Relaxed structures from a DFT study of the N-terminated rock-salt TiN(111) / Al-terminated θ-CuAl2(110) junction

They can include metastable forms and reference structures, such as a clean host or a free molecule. Learned potentials proposed many of the starting structures, and made any amorphous part.

The stack (Al74Cu44N95Ti76), relaxed in r2SCAN under constraints:
289
Lattice="12.9287 0 0 -6.5787 11.2119 0 0 0 35" pbc="T T F"
N 0.004 0.017 6.5
N 7.823 0.607 6.5
N 2.714 1.197 6.5
N 10.533 1.788 6.5
N 5.423 2.378 6.5
N 0.314 2.968 6.5
N 8.133 3.558 6.5
N 3.024 4.148 6.5
N -2.086 4.738 6.5
N 5.733 5.328 6.5
N 0.624 5.918 6.5
N 8.443 6.508 6.5
N 3.334 7.098 6.5
N -1.776 7.689 6.5
N 6.044 8.279 6.5
N 0.934 8.869 6.5
N -4.175 9.459 6.5
N 3.644 10.049 6.5
N -1.465 10.639 6.5
Ti 9.526 0.409 7.728
Ti 4.416 0.999 7.728
Ti -0.693 1.589 7.728
Ti 7.126 2.179 7.728
Ti 2.017 2.769 7.728
Ti 9.836 3.359 7.728
Ti 4.726 3.949 7.728
Ti -0.383 4.539 7.728
Ti 7.436 5.13 7.728
Ti 2.327 5.72 7.728
Ti -2.783 6.31 7.728
Ti 5.037 6.9 7.728
Ti -0.073 7.49 7.728
Ti 7.746 8.08 7.728
Ti 2.637 8.67 7.728
Ti -2.473 9.26 7.728
Ti 5.347 9.85 7.728
Ti 0.237 10.44 7.728
Ti -4.872 11.031 7.728
N 11.228 0.21 8.957
N 6.119 0.8 8.957
N 1.01 1.39 8.957
N 8.829 1.98 8.957
N 3.719 2.571 8.957
N -1.39 3.161 8.957
N 6.429 3.751 8.957
N 1.32 4.341 8.957
N 9.139 4.931 8.957
N 4.03 5.521 8.957
N -1.08 6.111 8.957
N 6.739 6.701 8.957
N 1.63 7.291 8.957
N -3.48 7.881 8.957
N 4.34 8.472 8.957
N -0.77 9.062 8.957
N 7.049 9.652 8.957
N 1.94 10.242 8.957
N -3.169 10.832 8.957
Ti 0.003 0.012 10.185
Ti 7.822 0.602 10.185
Ti 2.712 1.192 10.185
Ti 10.532 1.782 10.185
Ti 5.422 2.372 10.185
Ti 0.313 2.962 10.185
Ti 8.132 3.552 10.185
Ti 3.022 4.142 10.185
Ti -2.087 4.732 10.185
Ti 5.732 5.322 10.185
Ti 0.623 5.912 10.185
Ti 8.442 6.503 10.185
Ti 3.333 7.093 10.185
Ti -1.777 7.683 10.185
Ti 6.042 8.273 10.185
Ti 0.933 8.863 10.185
Ti -4.177 9.453 10.185
Ti 3.643 10.043 10.185
Ti -1.467 10.633 10.185
N 9.526 0.406 11.407
N 4.422 0.983 11.403
N -0.688 1.596 11.4
N 7.127 2.166 11.406
N 2.024 2.769 11.41
N 9.83 3.361 11.401
N 4.721 3.946 11.415
N -0.38 4.534 11.409
N 7.433 5.126 11.407
N 2.337 5.709 11.416
N -2.792 6.307 11.397
N 5.024 6.897 11.412
N -0.069 7.471 11.397
N 7.742 8.081 11.4
N 2.638 8.662 11.408
N -2.48 9.253 11.401
N 5.34 9.855 11.407
N 0.237 10.429 11.405
N -4.866 11.03 11.409
Ti 11.232 0.243 12.638
Ti 6.119 0.782 12.645
Ti 1.006 1.392 12.63
Ti 6.437 3.735 12.615
Ti 9.141 4.933 12.634
Ti -1.112 6.104 12.625
Ti 6.715 6.71 12.636
Ti -0.768 9.042 12.623
Ti 7.045 9.651 12.632
Ti 1.947 10.235 12.63
Ti -3.164 10.83 12.647
Ti 8.831 1.991 12.667
Ti 3.735 2.536 12.672
Ti -1.398 3.158 12.652
Ti 1.333 4.345 12.653
Ti 4.042 5.512 12.672
Ti 1.633 7.27 12.663
Ti -3.49 7.867 12.654
Ti 4.35 8.482 12.656
N -1.802 7.659 13.834
N 0.949 8.844 13.837
N 0.014 0.032 13.861
N 7.827 0.594 13.868
N 2.735 1.191 13.873
N 10.527 1.802 13.857
N 5.412 2.35 13.872
N 0.318 2.962 13.863
N 8.131 3.539 13.866
N 3.021 4.149 13.914
N -2.096 4.744 13.883
N 5.731 5.316 13.867
N 0.654 5.897 13.864
N 8.436 6.516 13.86
N 3.319 7.071 13.944
N 6.015 8.253 13.87
N -4.185 9.453 13.863
N 3.638 10.054 13.854
N -1.467 10.611 13.877
Ti -0.351 4.589 15.048
Ti 7.424 5.135 14.973
Ti -0.113 7.465 14.978
Ti 5.376 9.829 15.039
Ti 0.273 10.35 15.039
Ti -4.823 11.072 15.042
Ti 9.567 0.445 15.056
Ti -0.757 1.611 15.076
Ti 7.049 2.166 15.068
Ti 2.061 2.733 15.137
Ti 9.867 3.321 15.084
Ti 4.728 3.885 15.128
Ti -2.784 6.357 15.129
Ti 7.666 8.083 15.067
Ti -2.463 9.173 15.065
Ti 4.405 1.008 15.224
Ti 4.982 6.997 15.229
Ti 2.557 8.6 15.165
Ti 2.337 5.7 15.373
N 3.728 2.543 16.166
N 1.517 7.281 16.236
N 4.287 8.547 16.192
N -0.756 9.002 16.242
N 11.287 0.117 16.311
N 6.162 0.645 16.334
N 0.896 1.426 16.337
N 8.712 2.015 16.32
N -1.349 3.256 16.265
N 6.491 3.808 16.252
N 1.309 4.255 16.269
N 4.115 5.466 16.328
N 6.751 6.612 16.299
N -3.623 7.881 16.31
N 7.106 9.744 16.256
N 2.02 10.311 16.288
N -3.085 10.692 16.335
N 9.166 4.973 16.448
N -1.088 6.129 16.364
Al 0.031 0.005 17.297
Al 7.834 0.584 17.276
Al 0.317 2.982 17.314
Al 8.103 3.557 17.318
Al 5.724 5.284 17.35
Al -4.217 9.469 17.304
Al 3.662 9.983 17.268
Al -1.4 10.503 17.312
Al -1.988 4.736 17.36
Al 8.313 6.604 17.454
Al 0.031 7.505 17.5
Cu 3.184 3.96 17.597
Cu 3.398 1.485 19.209
Cu 5.122 3.241 19.211
Cu 0.633 4.707 19.204
Cu 2.561 6.162 19.15
Cu 4.198 7.962 19.221
Cu 9.891 1.51 19.296
Cu -1.179 3.131 19.275
Cu 7.111 4.685 19.28
Cu -0.355 9.466 19.257
Cu 6.11 9.48 19.293
Cu -4.92 10.963 19.304
Cu 9.452 3.972 19.393
Cu -4.578 8.388 19.428
Cu 1.513 11.064 19.47
Cu 3.813 10.316 19.566
Al 1.814 8.515 19.736
Al 6.388 6.943 19.79
Al -2.629 10.129 19.843
Al 12.34 0.775 19.919
Al 7.439 2.236 19.887
Al 2.837 3.811 20.027
Al -1.6 5.562 20.061
Al 2.027 1.218 21.292
Al 4.835 1.786 21.264
Al 0.267 3.329 21.329
Al 5.72 4.506 21.343
Al 1.109 6.051 21.265
Al 3.909 6.517 21.276
Al -3.321 7.54 21.287
Al -0.676 8.132 21.308
Al 10.39 2.908 21.401
Al 8.484 4.998 21.362
Al 4.803 9.228 21.442
Al -5.303 9.67 21.409
Al 0.005 10.91 21.355
Al 9.476 0.202 21.471
Al 6.641 7.086 22.648
Al -2.57 10.338 22.616
Al 12.295 0.718 22.7
Al 7.617 2.309 22.668
Al 3.018 3.915 22.718
Al 2.018 8.69 22.674
Al -1.621 5.535 22.788
Cu 3.483 1.508 23.408
Cu 9.961 1.528 23.449
Cu 5.316 3.105 23.429
Cu 0.702 4.715 23.425
Cu 2.516 6.304 23.409
Cu 8.969 6.328 23.422
Cu -2.113 7.945 23.437
Cu -0.275 9.513 23.448
Cu -4.897 11.107 23.44
Cu -1.126 3.125 23.463
Cu 7.148 4.705 23.468
Cu 4.33 7.895 23.452
Cu 6.192 9.502 23.453
Cu 1.528 11.115 23.467
Al 5.809 0.707 24.182
Al 1.175 2.309 24.182
Al 9.47 3.91 24.182
Al 4.837 5.512 24.182
Al 0.203 7.114 24.182
Al -4.431 8.716 24.182
Al 3.864 10.317 24.182
Al 3.085 0.127 25.536
Al 8.533 1.288 25.536
Al 11.38 1.728 25.536
Al 3.9 2.889 25.536
Al 6.746 3.33 25.536
Al -0.734 4.491 25.536
Al 2.112 4.932 25.536
Al 7.561 6.093 25.536
Al -2.521 6.533 25.536
Al 2.927 7.694 25.536
Al 5.774 8.135 25.536
Al -1.707 9.296 25.536
Al 1.14 9.737 25.536
Al -6.34 10.898 25.536
Al 5.809 0.707 26.89
Al 1.175 2.309 26.89
Al 9.47 3.91 26.89
Al 4.837 5.512 26.89
Al 0.203 7.114 26.89
Al -4.431 8.716 26.89
Al 3.864 10.317 26.89
Cu 3.492 1.508 27.644
Cu 9.957 1.508 27.644
Cu -1.141 3.11 27.644
Cu 5.323 3.11 27.644
Cu 0.689 4.711 27.644
Cu 7.154 4.711 27.644
Cu 2.52 6.313 27.644
Cu 8.984 6.313 27.644
Cu -2.114 7.915 27.644
Cu 4.35 7.915 27.644
Cu -0.283 9.516 27.644
Cu 6.181 9.516 27.644
Cu -4.917 11.118 27.644
Cu 1.547 11.118 27.644
Al 12.274 0.707 28.398
Al 7.64 2.309 28.398
Al 3.006 3.91 28.398
Al -1.628 5.512 28.398
Al 6.667 7.114 28.398
Al 2.034 8.716 28.398
Al -2.6 10.317 28.398

The stack (Al74Cu44N95Ti76), relaxed in r2SCAN under constraints:
289
Lattice="12.9287 0 0 -6.5787 11.2119 0 0 0 35" pbc="T T F"
N 0.004 0.017 6.5
N 7.823 0.607 6.5
N 2.714 1.197 6.5
N 10.533 1.788 6.5
N 5.423 2.378 6.5
N 0.314 2.968 6.5
N 8.133 3.558 6.5
N 3.024 4.148 6.5
N -2.086 4.738 6.5
N 5.733 5.328 6.5
N 0.624 5.918 6.5
N 8.443 6.508 6.5
N 3.334 7.098 6.5
N -1.776 7.689 6.5
N 6.044 8.279 6.5
N 0.934 8.869 6.5
N -4.175 9.459 6.5
N 3.644 10.049 6.5
N -1.465 10.639 6.5
Ti 9.526 0.409 7.728
Ti 4.416 0.999 7.728
Ti -0.693 1.589 7.728
Ti 7.126 2.179 7.728
Ti 2.017 2.769 7.728
Ti 9.836 3.359 7.728
Ti 4.726 3.949 7.728
Ti -0.383 4.539 7.728
Ti 7.436 5.13 7.728
Ti 2.327 5.72 7.728
Ti -2.783 6.31 7.728
Ti 5.037 6.9 7.728
Ti -0.073 7.49 7.728
Ti 7.746 8.08 7.728
Ti 2.637 8.67 7.728
Ti -2.473 9.26 7.728
Ti 5.347 9.85 7.728
Ti 0.237 10.44 7.728
Ti -4.872 11.031 7.728
N 11.228 0.21 8.957
N 6.119 0.8 8.957
N 1.01 1.39 8.957
N 8.829 1.98 8.957
N 3.719 2.571 8.957
N -1.39 3.161 8.957
N 6.429 3.751 8.957
N 1.32 4.341 8.957
N 9.139 4.931 8.957
N 4.03 5.521 8.957
N -1.08 6.111 8.957
N 6.739 6.701 8.957
N 1.63 7.291 8.957
N -3.48 7.881 8.957
N 4.34 8.472 8.957
N -0.77 9.062 8.957
N 7.049 9.652 8.957
N 1.94 10.242 8.957
N -3.169 10.832 8.957
Ti 0.003 0.012 10.185
Ti 7.822 0.602 10.185
Ti 2.712 1.192 10.185
Ti 10.532 1.782 10.185
Ti 5.422 2.372 10.185
Ti 0.313 2.962 10.185
Ti 8.132 3.552 10.185
Ti 3.022 4.142 10.185
Ti -2.087 4.732 10.185
Ti 5.732 5.322 10.185
Ti 0.623 5.912 10.185
Ti 8.442 6.503 10.185
Ti 3.333 7.093 10.185
Ti -1.777 7.683 10.185
Ti 6.042 8.273 10.185
Ti 0.933 8.863 10.185
Ti -4.177 9.453 10.185
Ti 3.643 10.043 10.185
Ti -1.467 10.633 10.185
N 9.529 0.414 11.421
N 4.403 0.989 11.405
N -0.697 1.593 11.423
N 7.117 2.168 11.41
N 2.008 2.762 11.41
N 9.84 3.351 11.412
N 4.715 3.932 11.393
N -0.383 4.532 11.412
N 7.432 5.106 11.397
N 2.328 5.721 11.396
N -2.78 6.292 11.402
N 5.036 6.895 11.398
N -0.057 7.495 11.404
N 7.747 8.064 11.392
N 2.649 8.682 11.408
N -2.466 9.248 11.394
N 5.344 9.855 11.405
N 0.247 10.441 11.407
N -4.884 11.032 11.407
Ti 6.097 0.785 12.638
Ti 8.807 1.99 12.64
Ti 3.703 2.557 12.65
Ti 6.406 3.74 12.641
Ti 1.328 4.353 12.646
Ti 4.039 5.489 12.615
Ti -1.062 6.124 12.608
Ti 6.741 6.68 12.604
Ti 1.664 7.306 12.626
Ti -3.478 7.87 12.599
Ti 4.352 8.477 12.645
Ti 7.052 9.616 12.627
Ti -3.175 10.801 12.623
Ti 11.249 0.217 12.672
Ti 1.001 1.391 12.664
Ti -1.4 3.157 12.681
Ti 9.131 4.919 12.667
Ti -0.768 9.071 12.655
Ti 1.948 10.248 12.675
N 5.727 5.293 13.846
N 0.628 5.925 13.838
N 8.451 6.471 13.835
N 3.343 7.115 13.845
N -1.767 7.672 13.841
N 6.048 8.278 13.844
N -4.186 9.432 13.837
N 12.908 0.025 13.9
N 7.81 0.607 13.868
N 2.7 1.181 13.868
N 10.535 1.802 13.916
N 5.395 2.352 13.872
N 0.302 2.954 13.925
N 8.139 3.54 13.88
N 3 4.115 13.858
N -2.091 4.72 13.878
N 0.97 8.898 13.891
N 3.647 10.05 13.917
N -1.462 10.622 13.863
Ti 4.379 0.929 15.049
Ti 7.128 2.197 15.049
Ti 2.366 5.693 15.023
Ti -2.726 6.252 15.042
Ti 5.038 6.881 14.953
Ti 0.016 7.526 15.035
Ti 7.744 8.016 14.955
Ti -2.464 9.257 15.012
Ti 4.633 3.93 15.079
Ti -0.42 4.526 15.13
Ti 7.42 5.055 15.077
Ti -4.938 11.03 15.052
Ti 9.596 0.44 15.154
Ti 1.97 2.86 15.209
Ti 2.609 8.793 15.243
Ti 5.312 9.908 15.17
Ti 0.209 10.413 15.179
Ti 9.768 3.349 15.288
Ti -0.654 1.596 15.387
N 1.114 1.375 16.241
N 8.766 1.933 16.206
N 1.283 4.444 16.194
N 9.092 5.007 16.178
N 4.076 5.584 16.227
N -0.992 6.186 16.244
N -0.837 9.008 16.202
N 7.1 9.518 16.229
N 11.264 0.208 16.254
N -1.436 3.209 16.27
N 6.276 3.769 16.347
N 1.705 7.218 16.277
N 4.389 8.351 16.323
N 1.9 10.346 16.271
N -3.274 10.813 16.277
N 6.162 0.819 16.355
N 3.739 2.431 16.364
N 6.781 6.658 16.41
N -3.431 7.838 16.454
Al 5.423 2.33 17.322
Al 5.653 5.303 17.331
Al 0.649 5.89 17.279
Al 3.323 7.042 17.319
Al -1.648 7.665 17.321
Al 6.052 8.333 17.295
Al -4.209 9.444 17.255
Al 7.929 0.65 17.366
Al 2.623 1.217 17.441
Al 8.544 6.374 17.372
Cu -1.469 10.449 17.515
Al -1.731 3.189 18.135
Cu 11.522 0.586 18.335
Cu 0.474 2.289 19.079
Cu 8.83 3.886 19.148
Cu 3.047 10.312 19.13
Cu 2.352 3.874 19.193
Cu -2.381 5.552 19.152
Cu 5.028 0.815 19.336
Cu 7.041 2.167 19.297
Cu 4.165 5.544 19.278
Cu -0.5 7.071 19.33
Cu 7.776 8.7 19.338
Cu -3.383 10.463 19.288
Cu 1.837 6.336 19.353
Cu 5.998 7.055 19.364
Cu 5.389 9.511 19.369
Al 9.446 1.515 19.61
Al -5.739 11.193 19.724
Al -0.056 4.626 19.833
Al -1.093 9.439 19.804
Al 4.736 3.216 19.936
Al 3.555 7.979 20.024
Al 8.311 6.271 20.053
Al -0.916 2.08 21.161
Al 1.85 2.53 21.23
Al 7.392 3.651 21.246
Al 1.705 10.109 21.242
Al 4.434 10.709 21.217
Al 10.21 4.147 21.253
Al 2.758 5.252 21.346
Al -1.959 6.869 21.301
Al 0.866 7.479 21.298
Al -3.698 8.971 21.32
Al 3.647 0.534 21.376
Al 6.474 0.894 21.354
Al 5.595 5.696 21.368
Al 6.35 8.519 21.398
Al 9.238 1.506 22.445
Al -0.032 4.698 22.608
Al -1.007 9.533 22.603
Al -5.612 11.175 22.575
Al 4.616 3.107 22.688
Al 8.287 6.307 22.742
Al 3.629 7.939 22.746
Cu 11.561 0.738 23.346
Cu 5.098 0.712 23.428
Cu 0.455 2.325 23.397
Cu 6.94 2.312 23.401
Cu 2.285 3.912 23.381
Cu 8.777 3.874 23.359
Cu -2.328 5.502 23.405
Cu 4.123 5.521 23.421
Cu -0.505 7.115 23.391
Cu 5.963 7.126 23.42
Cu 1.305 8.746 23.393
Cu 7.789 8.749 23.402
Cu -3.316 10.329 23.429
Cu 3.148 10.361 23.384
Al 2.78 1.518 24.14
Al 11.075 3.12 24.14
Al 6.441 4.722 24.14
Al 1.807 6.323 24.14
Al -2.826 7.925 24.14
Al 5.469 9.527 24.14
Al 0.835 11.128 24.14
Al 10.138 0.497 25.494
Al 0.056 0.938 25.494
Al 5.504 2.099 25.494
Al 8.351 2.539 25.494
Al 0.87 3.7 25.494
Al 3.717 4.141 25.494
Al 9.165 5.302 25.494
Al -0.917 5.743 25.494
Al 4.532 6.904 25.494
Al 7.378 7.344 25.494
Al -0.102 8.505 25.494
Al 2.744 8.946 25.494
Al -4.736 10.107 25.494
Al -1.889 10.548 25.494
Al 2.78 1.518 26.848
Al 11.075 3.12 26.848
Al 6.441 4.722 26.848
Al 1.807 6.323 26.848
Al -2.826 7.925 26.848
Al 5.469 9.527 26.848
Al 0.835 11.128 26.848
Cu 5.097 0.717 27.602
Cu 11.561 0.717 27.602
Cu 0.463 2.319 27.602
Cu 6.927 2.319 27.602
Cu 2.294 3.921 27.602
Cu 8.758 3.921 27.602
Cu -2.34 5.522 27.602
Cu 4.124 5.522 27.602
Cu -0.51 7.124 27.602
Cu 5.955 7.124 27.602
Cu 1.321 8.726 27.602
Cu 7.785 8.726 27.602
Cu -3.313 10.327 27.602
Cu 3.152 10.327 27.602
Al 9.244 1.518 28.355
Al 4.61 3.12 28.355
Al -0.023 4.722 28.355
Al 8.272 6.323 28.355
Al 3.638 7.925 28.355
Al -0.996 9.527 28.355
Al -5.629 11.128 28.355

The stack (Al74Cu44N95Ti76), relaxed in r2SCAN under constraints:
289
Lattice="12.9287 0 0 -6.5787 11.2119 0 0 0 35" pbc="T T F"
N 0.004 0.017 6.5
N 7.823 0.607 6.5
N 2.714 1.197 6.5
N 10.533 1.788 6.5
N 5.423 2.378 6.5
N 0.314 2.968 6.5
N 8.133 3.558 6.5
N 3.024 4.148 6.5
N -2.086 4.738 6.5
N 5.733 5.328 6.5
N 0.624 5.918 6.5
N 8.443 6.508 6.5
N 3.334 7.098 6.5
N -1.776 7.689 6.5
N 6.044 8.279 6.5
N 0.934 8.869 6.5
N -4.175 9.459 6.5
N 3.644 10.049 6.5
N -1.465 10.639 6.5
Ti 9.526 0.409 7.728
Ti 4.416 0.999 7.728
Ti -0.693 1.589 7.728
Ti 7.126 2.179 7.728
Ti 2.017 2.769 7.728
Ti 9.836 3.359 7.728
Ti 4.726 3.949 7.728
Ti -0.383 4.539 7.728
Ti 7.436 5.13 7.728
Ti 2.327 5.72 7.728
Ti -2.783 6.31 7.728
Ti 5.037 6.9 7.728
Ti -0.073 7.49 7.728
Ti 7.746 8.08 7.728
Ti 2.637 8.67 7.728
Ti -2.473 9.26 7.728
Ti 5.347 9.85 7.728
Ti 0.237 10.44 7.728
Ti -4.872 11.031 7.728
N 11.228 0.21 8.957
N 6.119 0.8 8.957
N 1.01 1.39 8.957
N 8.829 1.98 8.957
N 3.719 2.571 8.957
N -1.39 3.161 8.957
N 6.429 3.751 8.957
N 1.32 4.341 8.957
N 9.139 4.931 8.957
N 4.03 5.521 8.957
N -1.08 6.111 8.957
N 6.739 6.701 8.957
N 1.63 7.291 8.957
N -3.48 7.881 8.957
N 4.34 8.472 8.957
N -0.77 9.062 8.957
N 7.049 9.652 8.957
N 1.94 10.242 8.957
N -3.169 10.832 8.957
Ti 0.003 0.012 10.185
Ti 7.822 0.602 10.185
Ti 2.712 1.192 10.185
Ti 10.532 1.782 10.185
Ti 5.422 2.372 10.185
Ti 0.313 2.962 10.185
Ti 8.132 3.552 10.185
Ti 3.022 4.142 10.185
Ti -2.087 4.732 10.185
Ti 5.732 5.322 10.185
Ti 0.623 5.912 10.185
Ti 8.442 6.503 10.185
Ti 3.333 7.093 10.185
Ti -1.777 7.683 10.185
Ti 6.042 8.273 10.185
Ti 0.933 8.863 10.185
Ti -4.177 9.453 10.185
Ti 3.643 10.043 10.185
Ti -1.467 10.633 10.185
N 9.523 0.415 11.42
N 4.406 0.989 11.41
N -0.701 1.583 11.409
N 7.13 2.172 11.412
N 2.005 2.752 11.393
N 9.836 3.354 11.413
N 4.723 3.925 11.397
N -0.382 4.541 11.397
N 7.439 5.112 11.403
N 2.327 5.712 11.397
N -2.768 6.314 11.405
N 5.039 6.881 11.392
N -0.062 7.501 11.408
N 7.753 8.068 11.395
N 2.636 8.672 11.403
N -2.466 9.261 11.406
N 5.336 9.851 11.407
N 0.238 10.446 11.419
N -4.887 11.022 11.405
Ti 6.097 0.811 12.638
Ti 3.697 2.561 12.643
Ti -1.383 3.174 12.648
Ti 1.328 4.309 12.619
Ti 9.156 4.942 12.613
Ti 4.032 5.499 12.604
Ti -1.046 6.124 12.628
Ti 6.742 6.69 12.603
Ti 1.643 7.29 12.639
Ti 4.346 8.432 12.625
Ti 7.044 9.621 12.624
Ti -3.193 10.818 12.636
Ti 11.222 0.211 12.659
Ti 0.995 1.376 12.652
Ti 8.82 1.979 12.682
Ti 6.422 3.739 12.673
Ti -3.478 7.89 12.659
Ti -0.767 9.066 12.669
Ti 1.962 10.247 12.657
N 3.018 4.113 13.848
N -2.084 4.744 13.843
N 5.742 5.291 13.84
N 0.633 5.935 13.847
N 8.452 6.492 13.846
N 3.34 7.095 13.842
N 6.033 8.251 13.841
N 12.918 0.002 13.869
N 7.822 0.625 13.906
N 2.685 1.173 13.875
N 10.519 1.774 13.927
N 5.431 2.361 13.885
N 0.289 2.935 13.86
N 8.129 3.539 13.887
N -1.742 7.718 13.893
N 0.933 8.864 13.902
N -4.173 9.443 13.866
N 3.626 10.052 13.885
N -1.482 10.64 13.863
Ti 4.416 1.021 15.05
Ti -0.345 4.514 15.026
Ti 7.495 5.075 15.049
Ti 2.328 5.701 14.955
Ti -2.694 6.346 15.039
Ti 5.036 6.834 14.963
Ti 7.754 8.077 15.017
Ti 1.923 2.753 15.081
Ti 9.798 3.349 15.143
Ti 4.709 3.876 15.081
Ti 5.281 9.851 15.052
Ti 0.307 10.473 15.147
Ti -4.911 10.961 15.052
Ti -0.742 1.682 15.209
Ti -0.106 7.612 15.242
Ti 2.6 8.729 15.161
Ti -2.501 9.235 15.182
Ti 7.06 2.172 15.306
Ti 9.559 0.413 15.372
N 1.965 10.228 16.141
N 11.324 0.194 16.236
N 6.058 0.753 16.204
N -1.426 3.266 16.201
N 6.382 3.826 16.187
N 1.368 4.406 16.229
N -3.547 7.831 16.207
N 4.389 8.341 16.234
N 8.788 2.012 16.292
N 3.566 2.593 16.347
N 9.229 5.006 16.256
N -1.003 6.04 16.28
N 1.68 7.175 16.326
N -0.811 9.169 16.267
N 6.944 9.637 16.282
N 1.027 1.253 16.371
N 4.073 5.481 16.423
N -3.124 10.855 16.361
N 6.789 6.66 16.465
Al 2.711 1.156 17.322
Al 2.943 4.128 17.338
Al -2.054 4.715 17.292
Al 0.617 5.864 17.316
Al 8.576 6.49 17.331
Al 3.336 7.169 17.306
Al 6.014 8.273 17.261
Al 12.829 0.047 17.438
Al 5.835 5.194 17.381
Al -1.351 10.69 17.372
Cu -4.149 9.292 17.523
Al 8.529 2.012 18.171
Cu 2.338 10.834 19.076
Cu 10.797 1.193 19.158
Cu -0.299 2.772 19.237
Cu 6.148 2.781 19.16
Cu 7.896 4.4 19.172
Cu 0.425 9.22 19.19
Cu 4.323 1.085 19.286
Cu 1.505 4.435 19.301
Cu -3.17 5.941 19.338
Cu 6.916 9.295 19.285
Cu -0.829 5.224 19.362
Cu 3.34 5.942 19.391
Cu 5.125 7.565 19.366
Cu 2.768 8.404 19.41
Cu -4.203 10.879 19.353
Al 6.649 0.403 19.685
Al -3.741 8.3 19.825
Al 4.644 10.073 19.81
Al 10.212 3.513 19.864
Al 2.062 2.094 19.952
Al 0.902 6.872 20.018
Al 5.653 5.145 20.074
Al 9.347 0.994 21.24
Al -0.781 1.428 21.286
Al 4.725 2.527 21.267
Al 7.528 3.034 21.289
Al 8.315 5.739 21.321
Al -1.806 6.376 21.306
Al 6.578 7.84 21.349
Al -0.942 8.999 21.274
Al 1.81 9.556 21.303
Al 0.101 4.164 21.376
Al 2.935 4.586 21.394
Al 3.717 7.389 21.435
Al -5.588 10.603 21.384
Al -2.754 11.001 21.366
Al 6.579 0.399 22.514
Al 10.24 3.588 22.641
Al -3.657 8.422 22.627
Al 4.668 10.054 22.638
Al 1.959 1.997 22.702
Al 5.632 5.195 22.763
Al 0.98 6.831 22.758
Cu 4.278 1.2 23.426
Cu 10.734 1.215 23.429
Cu -0.366 2.807 23.409
Cu 6.11 2.77 23.398
Cu 7.943 4.389 23.434
Cu -3.161 6.003 23.416
Cu -1.35 7.628 23.416
Cu 5.141 7.629 23.44
Cu 0.489 9.246 23.422
Cu -4.137 10.812 23.449
Cu 2.328 10.839 23.394
Cu 1.469 4.413 23.45
Cu 3.309 6.012 23.453
Cu 6.964 9.212 23.455
Al 0.125 0.406 24.171
Al 8.42 2.008 24.171
Al 3.786 3.61 24.171
Al -0.847 5.211 24.171
Al 7.448 6.813 24.171
Al 2.814 8.415 24.171
Al -1.82 10.016 24.171
Al 2.849 0.987 25.525
Al 5.696 1.428 25.525
Al 11.144 2.588 25.525
Al 1.062 3.029 25.525
Al 6.511 4.19 25.525
Al 9.357 4.631 25.525
Al 1.877 5.792 25.525
Al 4.723 6.233 25.525
Al -2.757 7.394 25.525
Al 0.09 7.834 25.525
Al 5.538 8.995 25.525
Al -4.544 9.436 25.525
Al 0.904 10.597 25.525
Al 3.751 11.038 25.525
Al 0.125 0.406 26.879
Al 8.42 2.008 26.879
Al 3.786 3.61 26.879
Al -0.847 5.211 26.879
Al 7.448 6.813 26.879
Al 2.814 8.415 26.879
Al -1.82 10.016 26.879
Cu 4.273 1.207 27.632
Cu 10.737 1.207 27.632
Cu -0.361 2.809 27.632
Cu 6.103 2.809 27.632
Cu 1.47 4.411 27.632
Cu 7.934 4.411 27.632
Cu -3.164 6.012 27.632
Cu 3.3 6.012 27.632
Cu -1.333 7.614 27.632
Cu 5.131 7.614 27.632
Cu 0.497 9.216 27.632
Cu 6.961 9.216 27.632
Cu -4.137 10.817 27.632
Cu 2.328 10.817 27.632
Al 6.59 0.406 28.386
Al 1.956 2.008 28.386
Al 10.251 3.61 28.386
Al 5.617 5.211 28.386
Al 0.983 6.813 28.386
Al -3.65 8.415 28.386
Al 4.645 10.016 28.386
